Relaxed point defects in Mo3Si (Pm-3n)

Each is one defect in a periodic cell, named by the atoms that it adds and removes. Nearby atoms may have rearranged, and its site needn't be the most stable one. Unless it was free, the lattice is the bulk crystal's, which may come from another functional.

Sn in place of one Si atom (Mo48Si15Sn), relaxed in r2SCAN:
64
Lattice="9.7695 0 0 0 9.7695 0 0 0 9.7695" pbc="T T T"
Sn 0 0 0
Si 4.885 0 0
Mo 2.511 1.241 0
Mo 7.259 1.241 0
Mo 2.449 3.668 0
Mo 7.321 3.668 0
Si 0 4.885 0
Si 4.885 4.885 0
Mo 2.449 6.101 0
Mo 7.321 6.101 0
Mo 2.511 8.529 0
Mo 7.259 8.529 0
Mo 4.885 2.449 1.226
Mo 0 2.511 1.241
Mo 0 7.259 1.241
Mo 4.885 7.32 1.226
Mo 3.668 0 2.449
Mo 6.101 0 2.449
Si 2.443 2.443 2.443
Si 7.327 2.443 2.443
Mo 1.226 4.885 2.449
Mo 3.662 4.885 2.447
Mo 6.108 4.885 2.447
Mo 8.544 4.885 2.449
Si 2.443 7.327 2.443
Si 7.327 7.327 2.443
Mo 1.241 0 2.511
Mo 8.529 0 2.511
Mo 0 2.449 3.668
Mo 4.885 2.447 3.662
Mo 0 7.321 3.668
Mo 4.885 7.323 3.662
Si 0 0 4.885
Si 4.885 0 4.885
Mo 2.449 1.226 4.885
Mo 7.32 1.226 4.885
Mo 2.447 3.662 4.885
Mo 7.323 3.662 4.885
Si 0 4.885 4.885
Si 4.885 4.885 4.885
Mo 2.447 6.108 4.885
Mo 7.323 6.108 4.885
Mo 2.449 8.544 4.885
Mo 7.32 8.544 4.885
Mo 0 2.449 6.101
Mo 4.885 2.447 6.108
Mo 0 7.321 6.101
Mo 4.885 7.323 6.108
Mo 1.241 0 7.259
Mo 3.668 0 7.321
Mo 6.101 0 7.321
Mo 8.529 0 7.259
Si 2.443 2.443 7.327
Si 7.327 2.443 7.327
Mo 1.226 4.885 7.32
Mo 3.662 4.885 7.323
Mo 6.108 4.885 7.323
Mo 8.544 4.885 7.32
Si 2.443 7.327 7.327
Si 7.327 7.327 7.327
Mo 4.885 2.449 8.544
Mo 0 2.511 8.529
Mo 0 7.259 8.529
Mo 4.885 7.32 8.544
